Relaxed structures from a DFT study of Ta in place of Ti at the 180° domain wall on (100) in tetragonal BaTiO3

They can include metastable forms and reference structures, such as a clean host or a free molecule. Learned potentials proposed many of the starting structures, and made any amorphous part.

The defect with the wall at one place (Ba36O108TaTi35, charge +1), relaxed in r2SCAN+rVV10:
180
Lattice="8.3186 0 0 0 7.8106 0 -0.0004 0 35.1627" pbc="T T T"
Ba 4.151 0.02 0.01
Ba 8.309 0.019 0.01
O 2.069 1.971 0.002
O 6.228 1.971 0.002
Ba 4.151 3.924 0.01
Ba 8.309 3.924 0.01
O 2.069 5.876 0.002
O 6.228 5.876 0.002
O 2.119 0.018 1.954
O 6.278 0.018 1.954
O 0.108 1.971 1.962
Ti 1.937 1.972 1.964
O 4.267 1.971 1.962
Ti 6.096 1.972 1.965
O 2.119 3.924 1.954
O 6.278 3.923 1.954
O 0.108 5.876 1.963
Ti 1.937 5.877 1.966
O 4.267 5.876 1.962
Ti 6.096 5.877 1.964
Ba 4.091 0.019 3.911
Ba 8.25 0.019 3.91
O 2.116 1.971 3.911
O 6.276 1.971 3.911
Ba 4.091 3.924 3.911
Ba 8.25 3.924 3.91
O 2.116 5.876 3.911
O 6.276 5.876 3.911
O 2.112 0.018 5.864
O 6.271 0.019 5.864
O 0.108 1.971 5.862
Ti 1.931 1.971 5.858
O 4.267 1.971 5.862
Ti 6.09 1.971 5.857
O 2.112 3.924 5.864
O 6.271 3.924 5.864
O 0.108 5.877 5.862
Ti 1.931 5.876 5.856
O 4.267 5.876 5.862
Ti 6.09 5.876 5.858
Ba 4.092 0.019 7.809
Ba 8.25 0.019 7.809
O 2.116 1.971 7.817
O 6.276 1.971 7.817
Ba 4.092 3.923 7.809
Ba 8.25 3.923 7.809
O 2.117 5.877 7.817
O 6.276 5.876 7.817
Ti 1.938 5.877 9.745
O 2.12 0.018 9.774
O 6.28 0.018 9.773
O 0.108 1.971 9.762
Ti 1.938 1.971 9.753
O 4.268 1.971 9.762
Ti 6.098 1.972 9.751
O 2.12 3.924 9.774
O 6.28 3.923 9.773
O 0.109 5.876 9.761
O 4.268 5.876 9.762
Ti 6.097 5.877 9.752
Ba 4.153 0.02 11.71
Ba 8.31 0.02 11.71
O 2.069 1.971 11.727
O 6.228 1.97 11.726
Ba 4.153 3.922 11.71
Ba 8.31 3.923 11.71
O 2.069 5.877 11.726
O 6.229 5.875 11.726
Ti 2.199 5.876 13.64
O 2.018 0.017 13.68
O 6.178 0.017 13.678
Ti 2.199 1.971 13.658
O 4.029 1.971 13.676
Ti 6.358 1.973 13.652
O 8.188 1.971 13.677
O 2.019 3.925 13.68
O 6.178 3.922 13.678
O 4.028 5.876 13.675
Ti 6.36 5.878 13.654
O 8.19 5.876 13.677
Ba 0.04 0.022 15.611
Ba 4.2 0.02 15.61
O 2.019 1.971 15.639
O 6.172 1.97 15.634
Ba 0.04 3.921 15.611
Ba 4.2 3.922 15.61
O 2.018 5.876 15.637
O 6.174 5.875 15.638
Ti 2.195 5.877 17.525
O 2.017 0.017 17.594
O 6.173 0.017 17.588
Ti 2.197 1.971 17.567
O 4.027 1.971 17.581
Ti 6.346 1.972 17.55
O 8.176 1.971 17.573
O 2.017 3.925 17.594
O 6.173 3.923 17.588
O 4.019 5.876 17.587
Ti 6.356 5.877 17.555
O 8.18 5.876 17.577
Ba 0 0.043 19.497
Ba 4.218 0.031 19.51
O 2.01 1.971 19.55
O 6.17 1.97 19.542
Ba 0 3.899 19.497
Ba 4.218 3.911 19.51
O 1.988 5.876 19.536
O 6.185 5.876 19.555
O 1.993 0.026 21.493
O 6.185 0.007 21.493
Ti 2.192 1.97 21.493
O 4.01 1.971 21.493
Ti 6.358 1.972 21.493
O 8.178 1.971 21.493
O 1.993 3.915 21.493
O 6.185 3.933 21.493
Ta 2.113 5.876 21.493
O 4.024 5.876 21.493
Ti 6.355 5.877 21.492
O 8.251 5.876 21.493
O 2.009 1.97 23.435
O 6.169 1.97 23.444
O 1.988 5.876 23.449
O 6.184 5.876 23.431
Ba -0.001 0.043 23.488
Ba 4.217 0.032 23.476
Ba -0.001 3.899 23.488
Ba 4.217 3.911 23.476
O 2.015 0.016 25.391
O 6.172 0.017 25.398
Ti 2.195 1.973 25.419
O 4.024 1.971 25.405
Ti 6.344 1.972 25.435
O 8.174 1.971 25.413
O 2.015 3.924 25.391
O 6.171 3.923 25.398
O 4.017 5.876 25.399
Ti 6.354 5.878 25.43
O 8.178 5.876 25.409
Ti 2.193 5.878 25.46
O 2.015 1.97 27.346
O 2.014 5.876 27.348
O 6.17 5.875 27.348
Ba 0.038 0.022 27.374
Ba 4.198 0.021 27.375
O 6.168 1.97 27.351
Ba 0.038 3.921 27.374
Ba 4.198 3.923 27.375
O 2.02 0.017 29.302
O 6.179 0.017 29.304
Ti 2.2 1.973 29.327
O 4.024 1.971 29.311
Ti 6.359 1.974 29.333
O 8.184 1.971 29.31
O 2.02 3.924 29.302
O 6.179 3.922 29.304
Ti 2.2 5.878 29.344
O 4.023 5.876 29.313
Ti 6.361 5.879 29.33
O 8.185 5.876 29.31
Ba 0.043 0.02 31.272
Ba 4.204 0.02 31.273
O 2.018 1.97 31.255
O 6.178 1.97 31.256
Ba 0.043 3.923 31.272
Ba 4.204 3.923 31.273
O 2.018 5.876 31.256
O 6.178 5.876 31.256
O 2.019 0.017 33.213
O 6.178 0.018 33.213
Ti 2.2 1.972 33.225
O 4.029 1.971 33.212
Ti 6.36 1.972 33.228
O 8.189 1.971 33.212
O 2.019 3.924 33.213
O 6.178 3.923 33.213
Ti 2.2 5.878 33.232
O 4.029 5.877 33.212
Ti 6.36 5.877 33.226
O 8.19 5.877 33.212

The defect with the wall at one place (Ba36O108TaTi35, charge +1), relaxed in r2SCAN+rVV10:
180
Lattice="8.3186 0 0 0 7.8106 0 -0.0004 0 35.1627" pbc="T T T"
O 2.06 1.971 0.004
O 6.219 1.971 0.003
O 2.06 5.877 0.003
O 6.219 5.876 0.003
Ti 1.93 1.972 1.935
Ti 6.09 1.972 1.929
Ti 1.93 5.877 1.917
Ti 6.088 5.877 1.931
O 2.111 0.018 1.957
O 6.269 0.018 1.955
O 0.1 1.971 1.953
O 4.259 1.972 1.954
O 2.111 3.925 1.957
O 6.269 3.924 1.955
O 0.101 5.877 1.952
O 4.258 5.877 1.954
Ba 4.089 0.022 3.888
Ba 8.247 0.02 3.887
O 2.11 1.972 3.916
O 6.276 1.971 3.911
Ba 4.089 3.921 3.888
Ba 8.247 3.923 3.887
O 2.111 5.877 3.914
O 6.273 5.877 3.914
Ti 1.931 1.972 5.843
O 4.272 1.972 5.849
Ti 6.101 1.972 5.827
Ti 1.934 5.877 5.802
Ti 6.091 5.877 5.832
O 2.112 0.017 5.871
O 6.274 0.018 5.865
O 0.102 1.972 5.858
O 2.112 3.926 5.871
O 6.274 3.924 5.865
O 0.109 5.877 5.864
O 4.267 5.877 5.854
Ba 4.129 0.044 7.774
Ba 8.229 0.032 7.786
O 2.119 1.971 7.827
O 6.277 1.971 7.819
Ba 4.129 3.9 7.774
Ba 8.229 3.912 7.786
O 2.14 5.877 7.813
O 6.262 5.877 7.831
O 2.136 0.027 9.77
O 6.262 0.008 9.77
O 0.118 1.971 9.77
Ti 1.937 1.972 9.769
O 4.269 1.971 9.77
Ti 6.089 1.972 9.769
O 2.136 3.916 9.77
O 6.262 3.934 9.77
O 0.105 5.877 9.77
Ta 2.016 5.877 9.769
O 4.197 5.877 9.77
Ti 6.092 5.877 9.769
O 2.12 1.971 11.712
O 6.278 1.971 11.72
O 2.141 5.877 11.726
O 6.263 5.876 11.708
Ba 4.13 0.044 11.765
Ba 8.23 0.032 11.752
Ba 4.13 3.899 11.765
Ba 8.23 3.912 11.752
O 2.114 0.017 13.668
O 6.276 0.018 13.674
O 0.104 1.972 13.681
Ti 1.933 1.972 13.695
O 4.273 1.971 13.69
Ti 6.103 1.971 13.711
O 2.114 3.925 13.668
O 6.276 3.924 13.674
O 0.111 5.877 13.675
Ti 1.935 5.878 13.737
O 4.269 5.877 13.685
Ti 6.093 5.877 13.707
O 2.113 1.971 15.623
O 6.279 1.971 15.628
O 2.115 5.877 15.625
O 6.277 5.877 15.624
Ba 4.091 0.022 15.65
Ba 8.249 0.02 15.651
Ba 4.091 3.921 15.65
Ba 8.249 3.923 15.651
O 2.109 0.018 17.578
O 6.268 0.019 17.58
O 0.104 1.972 17.588
Ti 1.928 1.972 17.603
O 4.264 1.971 17.587
Ti 6.088 1.972 17.609
O 2.109 3.925 17.578
O 6.268 3.924 17.58
O 0.105 5.877 17.589
Ti 1.929 5.877 17.621
O 4.262 5.877 17.587
Ti 6.087 5.877 17.607
Ba 4.086 0.02 19.548
Ba 8.243 0.02 19.549
O 2.11 1.971 19.532
O 6.269 1.971 19.533
Ba 4.086 3.923 19.548
Ba 8.243 3.923 19.549
O 2.111 5.877 19.532
O 6.269 5.876 19.532
O 2.11 0.018 21.489
O 6.269 0.018 21.49
O 0.099 1.971 21.488
Ti 1.929 1.972 21.501
O 4.258 1.972 21.489
Ti 6.088 1.973 21.504
O 2.11 3.925 21.489
O 6.269 3.924 21.49
O 0.1 5.877 21.489
Ti 1.928 5.877 21.509
O 4.258 5.877 21.488
Ti 6.087 5.878 21.503
Ba 4.138 0.02 23.45
Ba 8.297 0.02 23.449
O 2.06 1.971 23.442
O 6.219 1.971 23.442
Ba 4.138 3.924 23.45
Ba 8.297 3.924 23.449
O 2.06 5.877 23.441
O 6.219 5.876 23.442
O 2.01 0.018 25.394
O 6.169 0.018 25.394
Ti 2.192 1.973 25.403
O 4.021 1.972 25.402
Ti 6.351 1.973 25.404
O 8.18 1.971 25.402
O 2.01 3.924 25.394
O 6.169 3.924 25.394
Ti 2.192 5.878 25.405
O 4.021 5.877 25.402
Ti 6.352 5.878 25.404
O 8.181 5.877 25.402
Ba 0.038 0.02 27.35
Ba 4.198 0.02 27.35
Ba 0.038 3.924 27.35
Ba 4.198 3.924 27.35
O 2.013 1.971 27.351
O 6.172 1.971 27.351
O 2.012 5.876 27.351
O 6.172 5.876 27.351
O 2.017 0.018 29.303
O 6.176 0.019 29.303
Ti 2.198 1.973 29.297
O 4.021 1.972 29.301
Ti 6.357 1.972 29.297
O 8.18 1.971 29.301
O 2.017 3.924 29.303
O 6.176 3.924 29.303
Ti 2.198 5.878 29.295
O 4.02 5.877 29.301
Ti 6.357 5.878 29.297
O 8.181 5.877 29.301
Ba 0.037 0.02 31.249
Ba 4.197 0.02 31.248
Ba 0.037 3.924 31.249
Ba 4.197 3.924 31.248
O 2.012 1.971 31.256
O 6.171 1.971 31.256
O 2.012 5.876 31.256
O 6.171 5.876 31.256
O 2.008 0.018 33.214
O 6.168 0.018 33.213
Ti 2.191 1.972 33.193
O 4.02 1.971 33.202
Ti 6.35 1.973 33.19
O 8.179 1.972 33.201
O 2.008 3.924 33.214
O 6.168 3.924 33.213
Ti 2.191 5.878 33.185
O 4.019 5.877 33.201
Ti 6.35 5.878 33.191
O 8.18 5.877 33.202
Ba 4.137 0.02 35.15
Ba 8.295 0.021 35.149
Ba 4.137 3.924 35.15
Ba 8.295 3.923 35.149

The defect with the wall at one place (Ba36O108TaTi35, charge +1), relaxed in r2SCAN+rVV10:
180
Lattice="8.3186 0 0 0 7.8106 0 -0.0004 0 35.1627" pbc="T T T"
Ba 4.147 0.02 0.002
Ba 8.306 0.02 0.002
O 2.067 1.971 0.002
O 6.227 1.972 0.001
Ba 4.147 3.925 0.002
Ba 8.306 3.925 0.002
O 2.067 5.877 0.002
O 6.227 5.877 0.002
Ti 1.935 5.878 1.949
O 2.116 0.019 1.954
O 6.276 0.019 1.953
O 0.105 1.972 1.958
Ti 1.935 1.973 1.951
O 4.265 1.972 1.958
Ti 6.094 1.973 1.951
O 2.116 3.925 1.954
O 6.275 3.924 1.953
O 0.106 5.877 1.958
O 4.264 5.877 1.958
Ti 6.094 5.878 1.951
Ba 4.089 0.02 3.902
Ba 8.248 0.02 3.902
O 2.114 1.972 3.911
O 6.273 1.972 3.91
Ba 4.089 3.924 3.902
Ba 8.248 3.924 3.902
O 2.114 5.877 3.911
O 6.274 5.877 3.91
Ti 1.93 1.972 5.846
Ti 6.089 1.972 5.844
Ti 1.93 5.877 5.839
Ti 6.088 5.877 5.845
O 2.111 0.019 5.864
O 6.27 0.02 5.863
O 0.106 1.972 5.858
O 4.265 1.972 5.858
O 2.111 3.925 5.864
O 6.27 3.925 5.863
O 0.107 5.877 5.857
O 4.265 5.878 5.858
Ba 4.091 0.02 7.801
Ba 8.249 0.021 7.801
O 2.115 1.972 7.818
O 6.275 1.972 7.816
Ba 4.091 3.924 7.801
Ba 8.249 3.923 7.801
O 2.115 5.877 7.817
O 6.274 5.877 7.817
Ti 1.939 1.972 9.745
Ti 6.097 1.973 9.739
Ti 1.938 5.878 9.727
Ti 6.096 5.878 9.741
O 2.12 0.018 9.774
O 6.279 0.019 9.773
O 0.108 1.972 9.76
O 4.267 1.972 9.758
O 2.12 3.926 9.774
O 6.279 3.924 9.773
O 0.109 5.877 9.758
O 4.266 5.877 9.758
Ba 4.152 0.022 11.702
Ba 8.31 0.022 11.701
O 2.07 1.973 11.73
O 6.224 1.971 11.725
Ba 4.152 3.922 11.702
Ba 8.31 3.923 11.701
O 2.07 5.878 11.727
O 6.226 5.876 11.729
Ti 6.348 1.974 13.643
Ti 2.197 5.876 13.618
Ti 6.358 5.879 13.648
O 2.018 0.019 13.683
O 6.175 0.017 13.678
Ti 2.199 1.971 13.66
O 4.034 1.972 13.676
O 8.183 1.972 13.668
O 2.018 3.927 13.683
O 6.175 3.924 13.678
O 4.027 5.877 13.682
O 8.188 5.877 13.673
Ba 0.005 0.045 15.59
Ba 4.223 0.032 15.603
O 2.016 1.973 15.643
O 6.177 1.97 15.636
Ba 0.005 3.9 15.59
Ba 4.223 3.912 15.603
O 1.996 5.878 15.63
O 6.192 5.876 15.649
O 1.998 0.028 17.586
O 6.19 0.008 17.587
Ti 2.197 1.972 17.587
O 4.015 1.972 17.587
Ti 6.363 1.974 17.586
O 8.183 1.972 17.587
O 1.997 3.917 17.586
O 6.19 3.933 17.587
Ta 2.118 5.877 17.587
O 4.029 5.878 17.587
Ti 6.361 5.879 17.586
O 8.255 5.878 17.587
O 2.013 1.972 19.529
O 6.173 1.971 19.538
O 1.992 5.878 19.544
O 6.188 5.876 19.526
Ba 0.003 0.045 19.583
Ba 4.221 0.033 19.57
Ba 0.003 3.9 19.583
Ba 4.221 3.912 19.57
O 2.018 0.018 21.485
O 6.175 0.019 21.493
Ti 2.199 1.973 21.514
O 4.028 1.972 21.499
Ti 6.347 1.972 21.529
O 8.177 1.972 21.507
O 2.018 3.926 21.485
O 6.175 3.925 21.493
O 4.021 5.877 21.494
Ti 6.357 5.878 21.523
O 8.181 5.877 21.503
Ti 2.197 5.878 21.554
O 2.017 1.972 23.439
O 6.171 1.971 23.446
O 2.016 5.877 23.443
O 6.173 5.877 23.442
Ba 0.04 0.023 23.468
Ba 4.201 0.021 23.469
Ba 0.04 3.922 23.468
Ba 4.201 3.924 23.469
O 2.021 0.018 25.395
O 6.181 0.018 25.398
Ti 2.201 1.973 25.421
O 4.026 1.972 25.405
Ti 6.36 1.974 25.426
O 8.185 1.972 25.405
O 2.021 3.925 25.395
O 6.181 3.924 25.398
Ti 2.201 5.879 25.438
O 4.025 5.877 25.407
Ti 6.362 5.879 25.424
O 8.187 5.877 25.405
O 2.018 1.971 27.348
O 2.018 5.877 27.35
O 6.178 5.876 27.35
Ba 0.044 0.022 27.365
Ba 4.205 0.021 27.366
O 6.177 1.971 27.35
Ba 0.044 3.925 27.365
Ba 4.205 3.925 27.366
O 2.024 0.018 29.303
O 6.184 0.018 29.304
Ti 2.204 1.974 29.319
O 4.028 1.972 29.308
Ti 6.364 1.975 29.321
O 8.188 1.972 29.308
O 2.024 3.924 29.303
O 6.184 3.923 29.304
Ti 2.204 5.879 29.325
O 4.027 5.877 29.309
Ti 6.365 5.88 29.32
O 8.188 5.877 29.308
Ba 0.045 0.021 31.264
Ba 4.205 0.021 31.264
O 2.02 1.971 31.255
O 6.179 1.971 31.255
Ba 0.045 3.925 31.264
Ba 4.205 3.925 31.264
O 2.02 5.877 31.256
O 6.179 5.876 31.256
O 2.018 0.018 33.213
O 6.178 0.019 33.212
Ti 2.2 1.974 33.214
O 4.029 1.972 33.208
Ti 6.359 1.973 33.214
O 8.188 1.972 33.208
O 2.018 3.924 33.213
O 6.178 3.924 33.212
Ti 2.2 5.879 33.215
O 4.028 5.877 33.208
Ti 6.359 5.878 33.214
O 8.189 5.878 33.208

The defect with the wall at one place (Ba36O108TaTi35, charge +1), relaxed in r2SCAN+rVV10:
180
Lattice="8.3186 0 0 0 7.8106 0 -0.0004 0 35.1627" pbc="T T T"
Ba 4.146 0.02 0.001
Ba 8.304 0.02 0.001
O 2.066 1.971 0.002
O 6.225 1.972 0.002
Ba 4.146 3.925 0.001
Ba 8.304 3.925 0.001
O 2.066 5.877 0.002
O 6.225 5.877 0.002
Ti 1.932 5.878 1.95
O 2.114 0.019 1.954
O 6.273 0.019 1.953
O 0.103 1.972 1.958
Ti 1.932 1.973 1.952
O 4.262 1.972 1.958
Ti 6.091 1.973 1.951
O 2.114 3.925 1.954
O 6.273 3.924 1.953
O 0.103 5.877 1.958
O 4.262 5.877 1.958
Ti 6.091 5.878 1.951
Ba 4.086 0.02 3.902
Ba 8.244 0.02 3.901
O 2.111 1.972 3.911
O 6.27 1.972 3.91
Ba 4.086 3.924 3.902
Ba 8.244 3.924 3.902
O 2.111 5.877 3.911
O 6.27 5.877 3.91
Ti 1.926 1.972 5.847
Ti 6.085 1.972 5.845
Ti 1.925 5.877 5.839
Ti 6.084 5.877 5.846
O 2.106 0.019 5.864
O 6.265 0.019 5.863
O 0.102 1.972 5.858
O 4.261 1.972 5.858
O 2.106 3.925 5.864
O 6.265 3.925 5.863
O 0.102 5.877 5.857
O 4.261 5.877 5.858
Ba 4.085 0.021 7.8
Ba 8.243 0.021 7.8
O 2.112 1.972 7.817
O 6.27 1.972 7.816
Ba 4.085 3.924 7.8
Ba 8.243 3.923 7.8
O 2.111 5.878 7.817
O 6.27 5.877 7.817
Ti 1.928 1.972 9.745
Ti 6.085 1.973 9.74
Ti 1.927 5.877 9.727
Ti 6.085 5.878 9.741
O 2.107 0.018 9.771
O 6.266 0.019 9.769
O 0.103 1.972 9.761
O 4.261 1.972 9.761
O 2.107 3.926 9.771
O 6.266 3.924 9.77
O 0.104 5.877 9.76
O 4.261 5.877 9.761
Ba 4.089 0.021 11.7
Ba 8.246 0.023 11.697
O 2.113 1.972 11.726
O 6.271 1.971 11.722
Ba 4.089 3.924 11.7
Ba 8.246 3.921 11.697
O 2.114 5.878 11.723
O 6.27 5.876 11.726
Ti 6.095 1.974 13.639
Ti 1.931 5.877 13.611
Ti 6.096 5.879 13.643
O 2.118 0.017 13.685
O 6.274 0.019 13.678
O 0.104 1.972 13.661
Ti 1.94 1.971 13.652
O 4.262 1.972 13.662
O 2.118 3.929 13.685
O 6.274 3.923 13.678
O 0.103 5.878 13.66
O 4.266 5.877 13.674
Ba 4.174 0.036 15.6
Ba 8.277 0.042 15.588
O 2.067 1.973 15.641
O 6.221 1.971 15.632
Ba 4.174 3.91 15.6
Ba 8.277 3.903 15.588
O 2.059 5.878 15.627
O 6.242 5.876 15.645
O 2 0.029 17.583
O 6.191 0.008 17.583
Ti 2.199 1.973 17.586
O 4.023 1.972 17.59
Ti 6.364 1.974 17.586
O 8.189 1.972 17.587
O 2 3.916 17.583
O 6.191 3.934 17.583
Ta 2.116 5.878 17.586
O 4.038 5.878 17.591
Ti 6.355 5.879 17.585
O 8.267 5.878 17.584
O 2.019 1.972 19.529
O 6.18 1.971 19.537
O 2.002 5.877 19.544
O 6.198 5.876 19.523
Ba 0.008 0.044 19.581
Ba 4.225 0.032 19.569
Ba 0.008 3.901 19.581
Ba 4.225 3.913 19.569
O 2.023 0.018 21.485
O 6.18 0.019 21.491
Ti 2.204 1.973 21.512
O 4.032 1.972 21.499
Ti 6.352 1.973 21.529
O 8.182 1.972 21.507
O 2.023 3.926 21.485
O 6.18 3.925 21.491
O 4.027 5.877 21.494
Ti 6.363 5.878 21.524
O 8.187 5.878 21.503
Ti 2.202 5.878 21.553
O 2.022 1.972 23.44
O 6.175 1.972 23.445
O 2.021 5.877 23.442
O 6.177 5.877 23.442
Ba 0.044 0.023 23.468
Ba 4.205 0.021 23.468
Ba 0.044 3.922 23.468
Ba 4.204 3.924 23.468
O 2.025 0.018 25.395
O 6.184 0.018 25.397
Ti 2.205 1.973 25.42
O 4.029 1.972 25.405
Ti 6.363 1.974 25.427
O 8.188 1.972 25.405
O 2.025 3.925 25.395
O 6.184 3.924 25.397
Ti 2.205 5.878 25.438
O 4.028 5.877 25.407
Ti 6.365 5.879 25.424
O 8.19 5.877 25.405
O 2.02 1.972 27.348
O 6.18 1.971 27.35
O 2.02 5.877 27.349
O 6.18 5.876 27.349
Ba 0.046 0.021 27.365
Ba 4.207 0.021 27.366
Ba 0.046 3.924 27.365
Ba 4.207 3.924 27.366
O 2.025 0.018 29.303
O 6.185 0.018 29.303
Ti 2.206 1.974 29.318
O 4.03 1.972 29.308
Ti 6.365 1.974 29.321
O 8.189 1.972 29.308
O 2.025 3.925 29.303
O 6.185 3.924 29.303
Ti 2.206 5.879 29.326
O 4.029 5.877 29.309
Ti 6.366 5.88 29.32
O 8.189 5.877 29.308
Ba 0.045 0.021 31.264
Ba 4.205 0.021 31.264
O 2.02 1.971 31.255
O 6.18 1.971 31.256
Ba 0.045 3.925 31.264
Ba 4.205 3.925 31.264
O 2.02 5.877 31.255
O 6.18 5.877 31.256
O 2.017 0.018 33.212
O 6.177 0.019 33.213
Ti 2.199 1.973 33.214
O 4.028 1.972 33.208
Ti 6.359 1.973 33.214
O 8.187 1.972 33.208
O 2.017 3.924 33.212
O 6.177 3.924 33.213
Ti 2.199 5.879 33.216
O 4.027 5.877 33.208
Ti 6.359 5.878 33.214
O 8.188 5.877 33.208

The defect with the wall at one place (Ba36O108TaTi35, charge +1), relaxed in r2SCAN+rVV10:
180
Lattice="8.3186 0 0 0 7.8106 0 -0.0004 0 35.1627" pbc="T T T"
Ba 4.145 0.02 0.002
Ba 8.304 0.02 0.002
O 2.065 1.971 0.003
O 6.225 1.972 0.002
Ba 4.145 3.925 0.002
Ba 8.304 3.925 0.003
O 2.065 5.877 0.003
O 6.225 5.877 0.002
O 2.113 0.019 1.955
O 6.272 0.019 1.954
O 0.102 1.972 1.959
Ti 1.932 1.973 1.953
O 4.262 1.972 1.958
Ti 6.091 1.973 1.952
O 2.113 3.924 1.955
O 6.272 3.924 1.954
O 0.103 5.877 1.959
Ti 1.931 5.878 1.951
O 4.261 5.877 1.958
Ti 6.09 5.878 1.953
Ba 4.085 0.02 3.903
Ba 8.244 0.02 3.903
O 2.11 1.972 3.912
O 6.269 1.972 3.911
Ba 4.085 3.924 3.903
Ba 8.244 3.924 3.903
O 2.111 5.877 3.912
O 6.269 5.877 3.911
Ti 1.925 1.972 5.848
Ti 6.084 1.972 5.846
Ti 1.925 5.877 5.841
Ti 6.083 5.877 5.847
O 2.106 0.019 5.864
O 6.265 0.02 5.863
O 0.101 1.972 5.859
O 4.261 1.972 5.859
O 2.106 3.925 5.864
O 6.265 3.925 5.863
O 0.102 5.877 5.858
O 4.26 5.878 5.859
Ba 4.085 0.021 7.802
Ba 8.242 0.02 7.801
O 2.111 1.972 7.819
O 6.27 1.972 7.817
Ba 4.084 3.924 7.801
Ba 8.242 3.924 7.801
O 2.111 5.878 7.817
O 6.269 5.877 7.817
Ti 1.926 1.972 9.746
Ti 6.087 1.973 9.74
Ti 1.926 5.877 9.729
Ti 6.085 5.878 9.742
O 2.106 0.019 9.771
O 6.265 0.018 9.77
O 0.102 1.972 9.761
O 4.262 1.972 9.762
O 2.106 3.926 9.771
O 6.265 3.924 9.77
O 0.103 5.877 9.759
O 4.26 5.877 9.762
Ba 4.087 0.023 11.699
Ba 8.245 0.021 11.698
O 2.109 1.973 11.727
O 6.276 1.971 11.722
Ba 4.087 3.922 11.699
Ba 8.245 3.923 11.698
O 2.11 5.878 11.724
O 6.273 5.876 11.725
Ti 6.098 1.974 13.638
Ti 1.929 5.876 13.613
Ti 6.087 5.879 13.642
O 2.108 0.019 13.681
O 6.27 0.017 13.676
O 0.098 1.972 13.668
Ti 1.927 1.971 13.654
O 4.268 1.972 13.66
O 2.109 3.928 13.681
O 6.27 3.924 13.676
O 0.104 5.877 13.673
O 4.263 5.877 13.664
Ba 4.124 0.045 15.585
Ba 8.225 0.032 15.598
O 2.112 1.973 15.637
O 6.27 1.97 15.63
Ba 4.123 3.901 15.585
Ba 8.225 3.912 15.598
O 2.129 5.879 15.623
O 6.251 5.876 15.644
O 2.131 0.029 17.583
O 6.258 0.007 17.584
O 0.108 1.972 17.576
Ti 1.932 1.972 17.581
O 4.261 1.972 17.58
Ti 6.086 1.974 17.58
O 2.13 3.916 17.583
O 6.259 3.934 17.584
O 0.093 5.878 17.575
Ta 2.015 5.878 17.581
O 4.182 5.878 17.583
Ti 6.094 5.879 17.581
O 2.064 1.972 19.525
O 6.228 1.971 19.535
O 2.072 5.878 19.54
O 6.207 5.876 19.523
Ba 4.173 0.042 19.579
Ba 8.276 0.035 19.567
Ba 4.173 3.903 19.579
Ba 8.276 3.909 19.567
O 2.012 0.016 21.482
O 6.176 0.02 21.488
Ti 2.191 1.973 21.515
O 4.027 1.972 21.506
Ti 6.355 1.972 21.527
O 8.188 1.972 21.504
O 2.012 3.928 21.481
O 6.175 3.923 21.488
O 4.028 5.877 21.507
Ti 6.354 5.878 21.523
O 8.183 5.877 21.493
Ti 2.2 5.878 21.556
O 2.018 1.972 23.44
O 6.179 1.971 23.445
O 2.017 5.877 23.444
O 6.18 5.877 23.441
Ba 0.042 0.021 23.466
Ba 4.204 0.024 23.47
Ba 0.042 3.924 23.466
Ba 4.204 3.922 23.47
O 2.023 0.018 25.396
O 6.183 0.018 25.397
Ti 2.202 1.973 25.423
O 4.027 1.972 25.406
Ti 6.364 1.974 25.427
O 8.188 1.972 25.406
O 2.023 3.925 25.396
O 6.183 3.924 25.397
Ti 2.204 5.879 25.439
O 4.027 5.877 25.407
Ti 6.364 5.879 25.425
O 8.189 5.877 25.406
O 2.019 1.971 27.349
O 6.179 5.876 27.35
Ba 0.045 0.022 27.366
Ba 4.207 0.022 27.367
O 6.179 1.971 27.35
Ba 0.045 3.925 27.366
Ba 4.207 3.924 27.367
O 2.019 5.877 27.351
O 2.024 0.018 29.304
O 6.184 0.018 29.304
Ti 2.205 1.974 29.32
O 4.028 1.972 29.309
Ti 6.364 1.975 29.322
O 8.188 1.972 29.309
O 2.024 3.924 29.304
O 6.184 3.923 29.304
Ti 2.205 5.879 29.326
O 4.028 5.877 29.309
Ti 6.365 5.88 29.321
O 8.189 5.877 29.309
Ba 0.045 0.021 31.265
Ba 4.205 0.021 31.265
O 2.02 1.971 31.256
O 6.179 1.971 31.256
Ba 0.045 3.925 31.265
Ba 4.205 3.925 31.265
O 2.02 5.877 31.256
O 6.179 5.876 31.256
O 2.017 0.018 33.214
O 6.176 0.019 33.213
Ti 2.199 1.974 33.215
O 4.028 1.972 33.209
Ti 6.358 1.973 33.216
O 8.187 1.972 33.209
O 2.017 3.924 33.214
O 6.176 3.924 33.213
Ti 2.199 5.879 33.217
O 4.027 5.877 33.209
Ti 6.358 5.878 33.215
O 8.187 5.878 33.209
